Relaxed structures from a DFT study of an adatom of Co on free-standing monolayer 2H-MoSe2

They can include metastable forms and reference structures, such as a clean host or a free molecule. Learned potentials proposed many of the starting structures, and made any amorphous part.

A slab (CoMo36Se72, charge +2, net moment 3 μB), relaxed in r2SCAN+rVV10:
109
Lattice="19.822 0 0 -9.911 17.1663 0 0 0 19" pbc="T T F"
Se 3.305 1.907 7.249
Se 6.603 1.909 7.22
Se 9.912 1.911 7.209
Se 13.22 1.908 7.22
Se 16.518 1.907 7.249
Se -1.652 4.754 7.237
Se 1.653 4.754 7.238
Se 4.958 4.765 7.221
Se 8.262 4.767 7.207
Se 11.561 4.767 7.207
Se 14.865 4.765 7.22
Se -3.306 7.625 7.209
Se 0.001 7.62 7.217
Se 3.307 7.625 7.209
Se 6.609 7.626 7.207
Se 9.912 7.629 7.206
Se 13.214 7.626 7.207
Se -4.958 10.492 7.21
Se -1.651 10.489 7.207
Se 1.653 10.489 7.207
Se 4.959 10.492 7.21
Se 8.267 10.49 7.221
Se 11.557 10.49 7.22
Se -6.617 13.353 7.237
Se -3.313 13.356 7.216
Se 0.001 13.356 7.208
Se 3.315 13.356 7.217
Se 6.618 13.353 7.238
Se 9.912 13.355 7.246
Se -4.966 16.223 7.241
Se -1.652 16.214 7.21
Se 1.653 16.214 7.21
Se 4.967 16.223 7.241
Se 0.001 1.892 7.303
Se -8.276 16.221 7.306
Se 8.277 16.221 7.306
Mo 3.318 0.019 8.926
Mo 6.622 0.003 8.882
Mo 9.911 0.003 8.869
Mo 13.202 0.003 8.882
Mo 16.505 0.019 8.926
Mo 1.683 2.866 8.924
Mo 4.965 2.867 8.895
Mo 8.26 2.863 8.872
Mo 11.563 2.863 8.871
Mo 14.858 2.867 8.895
Mo 18.141 2.867 8.924
Mo -3.307 5.726 8.879
Mo 0 5.721 8.891
Mo 3.309 5.727 8.88
Mo 6.616 5.722 8.871
Mo 9.911 5.724 8.867
Mo 13.208 5.722 8.87
Mo -4.957 8.583 8.867
Mo -1.655 8.582 8.868
Mo 1.657 8.582 8.869
Mo 4.958 8.583 8.867
Mo 8.259 8.575 8.87
Mo 11.564 8.575 8.87
Mo -3.303 11.442 8.869
Mo 0.001 11.447 8.865
Mo 3.304 11.442 8.869
Mo 6.609 11.431 8.88
Mo 9.912 11.442 8.895
Mo 13.214 11.431 8.879
Mo -4.957 14.307 8.89
Mo -1.653 14.306 8.87
Mo 1.655 14.306 8.87
Mo 4.958 14.307 8.89
Mo 8.264 14.273 8.925
Mo 11.56 14.273 8.925
Mo 0.001 0.011 8.978
Se 6.626 1.91 10.543
Se 9.912 1.91 10.529
Se 13.197 1.91 10.543
Se 4.97 4.785 10.54
Se 8.266 4.77 10.53
Se 11.557 4.77 10.529
Se 14.853 4.785 10.54
Se -3.309 7.639 10.531
Se 0.001 7.642 10.533
Se 3.31 7.639 10.531
Se 6.608 7.627 10.529
Se 9.912 7.624 10.53
Se 13.216 7.627 10.529
Se -4.948 10.482 10.531
Se -1.648 10.49 10.526
Se 1.649 10.491 10.526
Se 4.949 10.482 10.532
Se 8.256 10.469 10.539
Se 11.568 10.469 10.539
Se -3.295 13.344 10.535
Se 3.296 13.344 10.535
Se 0.001 13.351 10.526
Se -1.638 16.209 10.534
Se 1.639 16.209 10.533
Se 3.338 1.927 10.579
Se 16.485 1.927 10.579
Se 0 2.026 10.618
Se -1.668 4.804 10.554
Se 1.669 4.804 10.554
Se -6.583 13.314 10.554
Se 6.584 13.314 10.555
Se 9.912 13.315 10.58
Se -8.172 16.158 10.607
Se -4.914 16.211 10.553
Se 4.916 16.211 10.553
Se 8.173 16.158 10.607
Co 0.001 0.005 11.794

A slab (CoMo36Se72, charge +2, net moment 3 μB), relaxed in r2SCAN+rVV10:
109
Lattice="19.822 0 0 -9.911 17.1663 0 0 0 19" pbc="T T F"
Se 6.606 1.903 7.689
Se 9.916 1.903 7.689
Se 4.951 4.765 7.69
Se 8.261 4.767 7.667
Se 11.57 4.765 7.69
Se -3.297 7.606 7.735
Se -0.004 7.606 7.735
Se 3.3 7.629 7.689
Se 6.607 7.63 7.667
Se 9.914 7.63 7.667
Se 13.221 7.629 7.689
Se -4.954 10.491 7.701
Se -1.65 10.483 7.707
Se 1.653 10.491 7.701
Se 4.955 10.495 7.689
Se 8.261 10.497 7.69
Se 11.566 10.495 7.689
Se -6.623 13.368 7.735
Se -3.309 13.355 7.707
Se 0.008 13.355 7.707
Se 3.322 13.367 7.735
Se -4.977 16.219 7.735
Se -1.65 16.212 7.701
Se 1.676 16.22 7.735
Se 3.287 1.903 7.757
Se 13.234 1.903 7.756
Se -1.65 4.728 7.812
Se 1.641 4.755 7.757
Se 14.88 4.755 7.757
Se 6.614 13.369 7.756
Se 9.907 13.369 7.757
Se -8.293 16.233 7.812
Se 4.992 16.233 7.812
Se -0.024 1.893 7.95
Se 16.545 1.893 7.95
Se 8.261 16.241 7.95
Mo 8.26 2.866 9.338
Mo 6.615 5.726 9.33
Mo 9.906 5.725 9.33
Mo 4.962 8.58 9.338
Mo 8.26 8.576 9.33
Mo 11.56 8.58 9.338
Mo 3.31 0 9.434
Mo 6.615 0.006 9.364
Mo 9.907 0.005 9.364
Mo 13.211 0 9.433
Mo 4.979 2.866 9.366
Mo 11.542 2.867 9.366
Mo -3.304 5.726 9.434
Mo 0.004 5.726 9.434
Mo 3.321 5.738 9.367
Mo 13.2 5.738 9.367
Mo -1.65 8.587 9.381
Mo 1.661 8.585 9.364
Mo 14.86 8.585 9.364
Mo -3.302 11.444 9.362
Mo 0.002 11.444 9.362
Mo 3.307 11.436 9.364
Mo 6.603 11.422 9.366
Mo 9.919 11.422 9.366
Mo 13.214 11.436 9.364
Mo -8.255 14.301 9.434
Mo -4.951 14.303 9.381
Mo -1.651 14.306 9.362
Mo 1.65 14.303 9.381
Mo 4.954 14.301 9.433
Mo 1.709 2.893 9.459
Mo 14.812 2.893 9.459
Mo 8.26 14.24 9.459
Mo -1.65 2.942 9.604
Mo -9.84 17.126 9.604
Mo 6.54 17.126 9.604
Se 6.636 1.917 11.016
Se 9.885 1.917 11.016
Se 4.99 4.788 11.011
Se 8.261 4.777 10.991
Se 11.531 4.788 11.011
Se 3.327 7.649 11.016
Se 6.617 7.625 10.991
Se 9.905 7.625 10.991
Se 13.194 7.649 11.016
Se -3.317 7.67 11.048
Se 0.016 7.67 11.048
Se -4.954 10.491 11.021
Se -1.65 10.502 11.027
Se 1.653 10.491 11.021
Se 4.951 10.462 11.016
Se 8.261 10.452 11.011
Se 11.57 10.462 11.016
Se -6.578 13.319 11.048
Se -3.292 13.346 11.027
Se -0.009 13.346 11.027
Se 3.277 13.319 11.048
Se -4.911 16.204 11.048
Se -1.65 16.212 11.021
Se 1.611 16.205 11.048
Se 3.402 1.922 11.077
Se 13.119 1.922 11.077
Se 1.715 4.845 11.077
Se 14.806 4.845 11.077
Se 6.573 13.26 11.077
Se 9.948 13.26 11.077
Co 18.172 0.953 11.211
Se -1.65 4.886 11.16
Se -8.156 16.154 11.16
Se 4.855 16.154 11.159
Se 0.277 2.067 11.333
Se 16.245 2.067 11.333
Se 8.261 15.894 11.333

A slab (CoMo36Se72, net moment 1 μB), relaxed in r2SCAN+rVV10:
109
Lattice="19.822 0 0 -9.911 17.1663 0 0 0 19" pbc="T T F"
Se 6.605 1.909 7.334
Se 9.912 1.909 7.323
Se 13.219 1.909 7.334
Se 4.956 4.763 7.336
Se 8.26 4.77 7.324
Se 11.564 4.77 7.324
Se 14.868 4.763 7.337
Se -3.303 7.625 7.326
Se 0 7.616 7.333
Se 3.304 7.625 7.325
Se 6.61 7.631 7.325
Se 9.912 7.634 7.325
Se 13.213 7.631 7.326
Se -4.957 10.492 7.326
Se -1.652 10.487 7.323
Se 1.653 10.487 7.323
Se 4.957 10.491 7.325
Se 8.265 10.5 7.338
Se 11.558 10.5 7.339
Se 0 13.35 7.322
Se -3.31 13.354 7.331
Se 3.31 13.354 7.33
Se -4.963 16.216 7.349
Se -1.652 16.212 7.324
Se 1.653 16.212 7.324
Se 4.963 16.216 7.349
Se 0 1.869 7.43
Se 3.303 1.906 7.361
Se 16.52 1.906 7.362
Se -1.65 4.751 7.351
Se 1.651 4.751 7.35
Se -6.616 13.36 7.352
Se 6.616 13.36 7.352
Se 9.911 13.365 7.369
Se -8.274 16.228 7.412
Se 8.274 16.228 7.412
Mo 3.328 0.018 9.031
Mo 6.619 0 8.99
Mo 9.911 -0.001 8.979
Mo 13.204 0 8.991
Mo 16.495 0.017 9.031
Mo 1.686 2.864 9.03
Mo 4.964 2.862 9.005
Mo 8.263 2.863 8.983
Mo 11.56 2.863 8.983
Mo 14.859 2.862 9.006
Mo 18.138 2.864 9.031
Mo -3.307 5.728 8.992
Mo 0.001 5.717 9.003
Mo 3.308 5.727 8.992
Mo 6.612 5.725 8.984
Mo 9.912 5.724 8.98
Mo 13.212 5.725 8.984
Mo -4.954 8.583 8.982
Mo -1.652 8.582 8.983
Mo 1.653 8.581 8.982
Mo 4.955 8.582 8.981
Mo 8.261 8.584 8.985
Mo 11.563 8.584 8.986
Mo -6.601 11.438 8.993
Mo -3.302 11.442 8.983
Mo 0 11.442 8.979
Mo 3.302 11.441 8.982
Mo 6.602 11.437 8.992
Mo 9.911 11.446 9.01
Mo -4.951 14.304 9.002
Mo -1.649 14.303 8.981
Mo 1.65 14.303 8.981
Mo 4.951 14.303 9.002
Mo 8.258 14.292 9.035
Mo 11.563 14.292 9.034
Mo 9.911 17.133 9.087
Se 6.625 1.908 10.65
Se 9.911 1.907 10.638
Se 4.966 4.78 10.649
Se 8.264 4.771 10.639
Se 11.56 4.771 10.64
Se 14.857 4.78 10.65
Se -3.305 7.637 10.643
Se 0.001 7.636 10.645
Se 3.306 7.637 10.643
Se 6.608 7.631 10.64
Se 9.912 7.628 10.641
Se 13.215 7.631 10.64
Se -4.947 10.484 10.644
Se -1.649 10.489 10.638
Se 1.65 10.489 10.638
Se 4.947 10.483 10.643
Se -3.292 13.345 10.645
Se 0 13.347 10.637
Se 3.292 13.344 10.645
Se -1.64 16.209 10.641
Se 1.641 16.209 10.641
Se 3.331 1.92 10.688
Se 13.198 1.908 10.65
Se 16.493 1.919 10.689
Se -1.667 4.794 10.664
Se 1.669 4.794 10.663
Se 8.254 10.482 10.652
Se 11.569 10.482 10.652
Se -6.586 13.325 10.663
Se 6.585 13.324 10.664
Se 9.911 13.338 10.69
Se -4.917 16.21 10.663
Se 4.917 16.209 10.663
Se 0.002 2.02 10.761
Se -8.129 16.156 10.78
Se 8.127 16.153 10.781
Co 9.907 17.11 11.678

A slab (CoMo36Se72, net moment 3 μB), relaxed in r2SCAN+rVV10:
109
Lattice="19.822 0 0 -9.911 17.1663 0 0 0 19" pbc="T T F"
Se 3.303 1.906 7.223
Se 6.604 1.908 7.202
Se 9.911 1.908 7.192
Se 13.219 1.908 7.202
Se 16.52 1.906 7.223
Se -1.651 4.754 7.219
Se 1.651 4.754 7.219
Se 4.955 4.764 7.202
Se 8.259 4.768 7.191
Se 11.563 4.768 7.191
Se 14.867 4.764 7.202
Se -3.302 7.627 7.195
Se 0 7.62 7.201
Se 3.303 7.627 7.195
Se 6.608 7.629 7.192
Se 9.911 7.63 7.192
Se 13.215 7.629 7.192
Se -4.956 10.492 7.195
Se -1.652 10.49 7.194
Se 1.653 10.49 7.194
Se 4.957 10.492 7.195
Se 8.263 10.493 7.202
Se 11.56 10.493 7.202
Se -6.619 13.359 7.219
Se -3.311 13.356 7.201
Se 0 13.352 7.194
Se 3.312 13.356 7.201
Se 6.62 13.359 7.219
Se 9.911 13.353 7.223
Se -4.968 16.219 7.219
Se -1.654 16.212 7.194
Se 1.654 16.213 7.194
Se 4.969 16.219 7.219
Se 0 1.879 7.277
Se -8.284 16.227 7.277
Se 8.284 16.227 7.277
Mo 9.911 0 8.85
Mo 9.911 5.722 8.848
Mo 0 11.444 8.85
Mo 3.318 0.027 8.894
Mo 6.615 0.001 8.859
Mo 13.207 0.001 8.859
Mo 16.504 0.026 8.894
Mo 1.683 2.86 8.894
Mo 4.961 2.864 8.87
Mo 8.262 2.863 8.851
Mo 11.56 2.863 8.851
Mo 14.862 2.864 8.87
Mo 18.14 2.86 8.894
Mo -3.308 5.728 8.859
Mo 0 5.722 8.871
Mo 3.309 5.728 8.859
Mo 6.611 5.723 8.851
Mo 13.212 5.723 8.852
Mo -4.956 8.582 8.85
Mo -1.652 8.583 8.853
Mo 1.652 8.583 8.853
Mo 4.956 8.583 8.85
Mo 8.26 8.579 8.852
Mo 11.563 8.579 8.852
Mo -6.604 11.437 8.859
Mo -3.303 11.443 8.853
Mo 3.304 11.444 8.853
Mo 6.605 11.437 8.859
Mo 9.911 11.438 8.87
Mo -4.955 14.305 8.871
Mo -1.651 14.305 8.852
Mo 1.652 14.305 8.852
Mo 4.956 14.305 8.871
Mo 8.275 14.279 8.894
Mo 11.547 14.279 8.894
Mo 0 0 8.961
Se 6.622 1.91 10.516
Se 9.911 1.908 10.508
Se 13.201 1.91 10.516
Se -1.665 4.792 10.529
Se 1.666 4.792 10.529
Se 4.966 4.779 10.517
Se 8.263 4.77 10.507
Se 11.56 4.77 10.508
Se 14.857 4.779 10.517
Se -3.306 7.636 10.512
Se 0 7.638 10.516
Se 3.307 7.637 10.511
Se 6.608 7.629 10.508
Se 9.911 7.625 10.508
Se 13.215 7.629 10.508
Se -4.95 10.484 10.512
Se -1.65 10.491 10.509
Se 1.651 10.491 10.509
Se 4.951 10.484 10.511
Se 8.255 10.477 10.517
Se 11.568 10.477 10.517
Se -6.593 13.327 10.529
Se -3.295 13.347 10.515
Se 0 13.35 10.508
Se 3.296 13.347 10.515
Se 6.594 13.327 10.529
Se -4.927 16.212 10.528
Se -1.644 16.211 10.511
Se 1.644 16.211 10.511
Se 4.928 16.212 10.528
Se 3.333 1.923 10.559
Se 16.49 1.923 10.559
Se 0 2.006 10.613
Se 9.911 13.319 10.559
Se -8.173 16.163 10.613
Se 8.174 16.163 10.613
Co 0 -0.001 11.809

A slab (CoMo36Se72, net moment 1 μB), relaxed in r2SCAN+rVV10:
109
Lattice="19.822 0 0 -9.911 17.1663 0 0 0 19" pbc="T T F"
Se 3.288 1.898 7.747
Se 6.604 1.9 7.689
Se 9.916 1.9 7.689
Se 13.231 1.898 7.746
Se 1.636 4.758 7.747
Se 4.947 4.763 7.69
Se 8.26 4.765 7.671
Se 11.572 4.763 7.689
Se 14.883 4.758 7.747
Se -3.297 7.612 7.723
Se -0.006 7.612 7.723
Se 3.296 7.629 7.689
Se 6.605 7.631 7.671
Se 9.914 7.631 7.671
Se 13.223 7.629 7.688
Se -4.952 10.492 7.696
Se -1.651 10.485 7.7
Se 1.65 10.492 7.696
Se 4.952 10.497 7.689
Se 8.26 10.5 7.689
Se 11.567 10.497 7.688
Se -6.618 13.365 7.723
Se -3.307 13.353 7.7
Se 0.005 13.353 7.701
Se 3.316 13.365 7.723
Se 6.608 13.37 7.746
Se 9.911 13.37 7.747
Se -4.973 16.215 7.723
Se -1.651 16.209 7.696
Se 1.67 16.215 7.723
Se -1.651 4.74 7.792
Se -8.283 16.226 7.792
Se 4.981 16.226 7.792
Se -0.027 1.891 7.93
Se 16.546 1.892 7.93
Se 8.26 16.243 7.93
Mo 8.26 2.861 9.336
Mo 6.611 5.723 9.33
Mo 9.908 5.723 9.33
Mo 4.956 8.582 9.336
Mo 8.26 8.579 9.33
Mo 11.563 8.582 9.336
Mo 6.614 -0.001 9.357
Mo 9.906 -0.001 9.357
Mo 1.702 2.889 9.437
Mo 4.975 2.863 9.361
Mo 11.545 2.863 9.361
Mo 14.817 2.889 9.437
Mo -3.304 5.736 9.416
Mo 0.002 5.736 9.416
Mo 3.316 5.737 9.361
Mo 13.204 5.737 9.361
Mo -4.958 8.588 9.357
Mo -1.651 8.591 9.371
Mo 1.655 8.588 9.357
Mo -6.604 11.439 9.357
Mo -3.301 11.445 9.355
Mo -0.001 11.445 9.355
Mo 3.301 11.439 9.357
Mo 6.601 11.426 9.361
Mo 9.919 11.426 9.361
Mo 8.259 14.247 9.437
Mo -8.247 14.297 9.416
Mo -4.948 14.301 9.371
Mo -1.651 14.303 9.355
Mo 1.646 14.301 9.371
Mo 4.945 14.296 9.416
Mo -6.594 17.16 9.416
Mo 3.291 17.16 9.416
Mo -1.652 2.936 9.573
Mo -9.846 17.128 9.573
Mo 6.544 17.129 9.572
Se 6.63 1.911 11.008
Se 9.89 1.911 11.008
Se 4.98 4.782 11.005
Se 8.26 4.773 10.987
Se 11.54 4.782 11.005
Se 3.319 7.646 11.009
Se 6.613 7.626 10.987
Se 9.907 7.626 10.987
Se 13.201 7.646 11.008
Se -3.313 7.667 11.037
Se 0.01 7.667 11.037
Se -4.952 10.492 11.014
Se -1.651 10.501 11.019
Se 1.65 10.492 11.014
Se 4.949 10.469 11.008
Se 8.26 10.463 11.005
Se 11.57 10.469 11.008
Se -6.579 13.324 11.037
Se -3.293 13.345 11.019
Se -0.009 13.346 11.019
Se 3.277 13.324 11.037
Se -4.918 16.202 11.037
Se -1.651 16.209 11.014
Se 1.615 16.202 11.037
Se 3.381 1.917 11.06
Se 13.138 1.917 11.06
Se 1.699 4.829 11.06
Se 14.82 4.829 11.059
Se -1.651 4.867 11.137
Se 6.578 13.28 11.06
Se 9.941 13.28 11.059
Se -8.173 16.162 11.137
Se 4.871 16.163 11.136
Co 18.171 0.954 11.329
Se 0.223 2.036 11.286
Se 16.297 2.036 11.285
Se 8.26 15.956 11.285

A slab (CoMo36Se72, net moment 3 μB), relaxed in r2SCAN+rVV10:
109
Lattice="19.822 0 0 -9.911 17.1663 0 0 0 19" pbc="T T F"
Se 0.001 1.907 7.042
Se 3.305 1.91 7.032
Se 6.608 1.906 7.029
Se 9.911 1.906 7.029
Se 13.215 1.91 7.033
Se 16.519 1.907 7.043
Se -1.651 4.766 7.037
Se 1.655 4.767 7.032
Se 4.956 4.768 7.029
Se 8.26 4.767 7.026
Se 11.563 4.768 7.029
Se 14.864 4.768 7.032
Se -3.303 7.626 7.034
Se 0 7.626 7.034
Se 3.303 7.63 7.028
Se 6.607 7.629 7.026
Se 9.911 7.628 7.026
Se 13.215 7.63 7.028
Se -4.954 10.49 7.03
Se -1.651 10.49 7.031
Se 1.652 10.49 7.031
Se 4.955 10.49 7.028
Se 8.26 10.489 7.027
Se 11.564 10.49 7.027
Se 6.61 13.35 7.032
Se 9.909 13.349 7.032
Se -6.609 13.353 7.033
Se -3.303 13.352 7.031
Se 0.002 13.352 7.032
Se 3.308 13.354 7.034
Se -8.261 16.213 7.037
Se -4.959 16.214 7.034
Se -1.651 16.212 7.031
Se 1.657 16.214 7.035
Se 4.959 16.214 7.039
Se 8.26 16.213 7.041
Mo 3.301 0.004 8.694
Mo 6.608 0 8.688
Mo 9.911 0 8.689
Mo 13.218 0.004 8.695
Mo -1.65 2.866 8.698
Mo 1.663 2.867 8.688
Mo 4.96 2.861 8.687
Mo 8.26 2.861 8.685
Mo 11.56 2.861 8.688
Mo 14.857 2.868 8.688
Mo 0.002 5.718 8.693
Mo 3.306 5.725 8.687
Mo 6.609 5.722 8.684
Mo 9.91 5.722 8.684
Mo 13.213 5.726 8.687
Mo 16.517 5.718 8.693
Mo -4.956 8.583 8.687
Mo -1.651 8.583 8.69
Mo 1.653 8.583 8.688
Mo 4.957 8.582 8.685
Mo 8.259 8.581 8.683
Mo 11.562 8.582 8.684
Mo -6.608 11.443 8.687
Mo -3.303 11.444 8.688
Mo 0.001 11.444 8.688
Mo 3.304 11.443 8.688
Mo 6.607 11.44 8.686
Mo 9.913 11.439 8.686
Mo -4.955 14.304 8.69
Mo -1.651 14.305 8.688
Mo 1.653 14.305 8.69
Mo 4.961 14.304 8.693
Mo 8.26 14.295 8.687
Mo 11.56 14.304 8.693
Mo -9.907 17.163 8.698
Mo 6.606 17.164 8.7
Se 6.611 1.908 10.345
Se 9.909 1.908 10.345
Se 4.96 4.77 10.342
Se 8.26 4.769 10.342
Se 11.56 4.77 10.343
Se -3.305 7.63 10.346
Se 0.002 7.63 10.346
Se 3.306 7.631 10.344
Se 6.609 7.628 10.341
Se 9.91 7.628 10.341
Se 13.212 7.632 10.345
Se -4.955 10.49 10.344
Se -1.651 10.491 10.346
Se 1.653 10.49 10.345
Se 4.956 10.487 10.344
Se 8.26 10.486 10.342
Se 11.563 10.487 10.344
Se -6.607 13.349 10.346
Se 3.305 13.349 10.347
Se 6.608 13.34 10.349
Se 9.913 13.341 10.349
Se -3.302 13.351 10.346
Se 0.001 13.351 10.346
Se -4.954 16.213 10.346
Se -1.652 16.212 10.345
Se 1.652 16.214 10.347
Se -0.014 1.898 10.377
Se 3.313 1.912 10.35
Se 13.207 1.912 10.351
Se 16.535 1.899 10.378
Se -1.651 4.775 10.357
Se 1.66 4.774 10.35
Se 14.858 4.775 10.35
Se -8.253 16.208 10.357
Se 4.952 16.209 10.357
Se 8.261 16.228 10.38
Co 18.173 0.963 11.974

A slab (CoMo36Se72, charge +1, net moment 2 μB), relaxed in r2SCAN+rVV10:
109
Lattice="19.822 0 0 -9.911 17.1663 0 0 0 19" pbc="T T F"
Se 6.603 1.911 7.249
Se 9.912 1.909 7.236
Se 13.22 1.91 7.249
Se 4.956 4.762 7.249
Se 8.26 4.768 7.235
Se 11.563 4.768 7.235
Se 14.866 4.763 7.249
Se -3.305 7.625 7.237
Se 0 7.617 7.245
Se 3.305 7.625 7.238
Se 6.61 7.627 7.236
Se 9.911 7.628 7.235
Se 13.212 7.628 7.235
Se -4.959 10.491 7.237
Se -1.653 10.489 7.234
Se 1.654 10.489 7.234
Se 4.959 10.491 7.237
Se 8.265 10.492 7.249
Se 11.557 10.492 7.249
Se -3.313 13.358 7.244
Se 0.001 13.354 7.234
Se 3.314 13.358 7.245
Se -1.654 16.215 7.238
Se 1.655 16.215 7.238
Se 0.001 1.88 7.342
Se 3.301 1.905 7.28
Se 16.522 1.905 7.28
Se -1.653 4.752 7.268
Se 1.653 4.751 7.269
Se -6.621 13.358 7.268
Se 6.622 13.358 7.268
Se 9.911 13.353 7.279
Se -8.282 16.225 7.342
Se -4.969 16.222 7.269
Se 4.97 16.221 7.27
Se 8.283 16.226 7.342
Mo 6.617 0.004 8.907
Mo 9.912 0.001 8.894
Mo 13.206 0.004 8.907
Mo 4.962 2.864 8.923
Mo 8.263 2.864 8.897
Mo 11.561 2.864 8.897
Mo 14.861 2.865 8.923
Mo 0 5.719 8.918
Mo 3.311 5.727 8.907
Mo 6.612 5.722 8.897
Mo 9.911 5.721 8.892
Mo 13.21 5.723 8.897
Mo 16.511 5.728 8.906
Mo -1.653 8.582 8.895
Mo 1.653 8.582 8.895
Mo 4.957 8.582 8.893
Mo 8.261 8.578 8.897
Mo 11.561 8.578 8.897
Mo 14.865 8.582 8.893
Mo -3.305 11.443 8.895
Mo 0 11.444 8.89
Mo 3.305 11.443 8.895
Mo 6.606 11.434 8.907
Mo 9.911 11.435 8.923
Mo 13.216 11.433 8.906
Mo -4.957 14.306 8.918
Mo -1.652 14.306 8.895
Mo 1.652 14.307 8.895
Mo 4.958 14.306 8.919
Mo 0 -0.001 9.023
Mo 3.321 0.021 8.956
Mo 16.501 0.021 8.955
Mo 1.679 2.865 8.955
Mo 18.143 2.865 8.955
Mo 8.269 14.279 8.955
Mo 11.554 14.278 8.954
Se -1.65 10.491 10.55
Se 1.65 10.491 10.55
Se 3.335 1.925 10.609
Se 6.627 1.911 10.567
Se 9.912 1.908 10.554
Se 13.196 1.912 10.567
Se 16.488 1.926 10.609
Se -1.671 4.804 10.581
Se 1.67 4.804 10.581
Se 4.969 4.783 10.566
Se 8.265 4.771 10.554
Se 11.558 4.771 10.554
Se 14.853 4.783 10.566
Se -3.308 7.64 10.556
Se 0 7.64 10.559
Se 3.308 7.64 10.556
Se 6.608 7.628 10.553
Se 9.911 7.623 10.554
Se 13.214 7.629 10.553
Se -4.948 10.481 10.556
Se 4.948 10.481 10.556
Se 8.253 10.471 10.566
Se 11.569 10.471 10.566
Se -6.585 13.316 10.58
Se -3.294 13.346 10.559
Se 0 13.349 10.55
Se 3.294 13.346 10.559
Se 6.587 13.316 10.581
Se 9.912 13.315 10.608
Se -4.915 16.211 10.581
Se -1.64 16.21 10.557
Se 1.641 16.21 10.557
Se 4.916 16.211 10.581
Se 0 2.035 10.661
Se -8.148 16.147 10.66
Se 8.149 16.147 10.659
Co -9.91 17.164 11.766

A slab (CoMo36Se72, net moment 3 μB), relaxed in HSE06:
109
Lattice="19.6876 0 0 -9.8438 17.05 0 0 0 19" pbc="T T F"
Se 6.561 1.895 7.144
Se 9.844 1.894 7.135
Se 13.127 1.894 7.144
Se 4.922 4.734 7.144
Se 8.203 4.735 7.134
Se 11.485 4.735 7.134
Se 14.766 4.734 7.144
Se -3.28 7.577 7.137
Se 0 7.571 7.144
Se 3.281 7.577 7.137
Se 6.563 7.577 7.135
Se 9.844 7.577 7.134
Se 13.125 7.577 7.135
Se -4.921 10.42 7.137
Se -1.641 10.419 7.137
Se 1.641 10.419 7.137
Se 4.922 10.42 7.137
Se 8.205 10.42 7.144
Se 11.483 10.42 7.144
Se -3.287 13.264 7.144
Se 0 13.261 7.137
Se 3.287 13.264 7.144
Se -1.641 16.102 7.138
Se 1.642 16.101 7.138
Se 0 1.876 7.203
Se 3.284 1.896 7.159
Se 16.404 1.895 7.159
Se -1.641 4.726 7.157
Se 1.642 4.726 7.157
Se -6.571 13.265 7.157
Se 6.571 13.265 7.157
Se 9.844 13.257 7.159
Se -8.218 16.111 7.203
Se -4.929 16.108 7.157
Se 4.93 16.108 7.157
Se 8.219 16.111 7.203
Mo 3.303 0.027 8.821
Mo 6.571 -0.001 8.794
Mo 9.844 0 8.786
Mo 13.117 -0.001 8.794
Mo 16.385 0.027 8.822
Mo 1.675 2.846 8.822
Mo 4.928 2.845 8.803
Mo 8.207 2.843 8.787
Mo 11.481 2.843 8.787
Mo 14.76 2.845 8.803
Mo 18.013 2.847 8.821
Mo -3.285 5.691 8.794
Mo 0 5.683 8.804
Mo 3.285 5.69 8.794
Mo 6.566 5.685 8.787
Mo 9.844 5.683 8.784
Mo 13.122 5.685 8.787
Mo -4.922 8.525 8.786
Mo -1.641 8.526 8.789
Mo 1.641 8.526 8.789
Mo 4.922 8.524 8.786
Mo 8.203 8.521 8.787
Mo 11.485 8.521 8.787
Mo -6.557 11.359 8.794
Mo -3.28 11.365 8.789
Mo 0 11.366 8.787
Mo 3.281 11.365 8.789
Mo 6.558 11.359 8.794
Mo 9.844 11.359 8.802
Mo -4.921 14.208 8.804
Mo -1.639 14.208 8.789
Mo 1.64 14.208 8.789
Mo 4.922 14.208 8.804
Mo 8.216 14.175 8.822
Mo 11.472 14.175 8.821
Mo 0 -0.001 8.869
Se 6.577 1.896 10.443
Se 9.844 1.894 10.437
Se 13.112 1.896 10.443
Se 4.931 4.746 10.443
Se 8.207 4.737 10.436
Se 11.482 4.737 10.436
Se 14.757 4.747 10.443
Se -3.283 7.585 10.44
Se 0 7.585 10.443
Se 3.284 7.585 10.44
Se 6.563 7.577 10.437
Se 9.844 7.574 10.436
Se 13.125 7.577 10.437
Se -4.916 10.413 10.44
Se -1.639 10.42 10.438
Se 1.64 10.42 10.438
Se 4.917 10.413 10.44
Se 8.199 10.406 10.443
Se 11.49 10.406 10.443
Se -3.274 13.257 10.443
Se 0 13.259 10.438
Se 3.275 13.257 10.443
Se -1.633 16.1 10.441
Se 1.633 16.1 10.441
Se 3.31 1.911 10.477
Se 16.378 1.911 10.477
Se 0 1.973 10.508
Se -1.653 4.757 10.454
Se 1.653 4.757 10.454
Se -6.55 13.239 10.454
Se 6.551 13.239 10.454
Se 9.844 13.227 10.477
Se -8.135 16.063 10.509
Se -4.897 16.102 10.454
Se 4.897 16.102 10.454
Se 8.136 16.063 10.509
Co 0.002 0 11.866
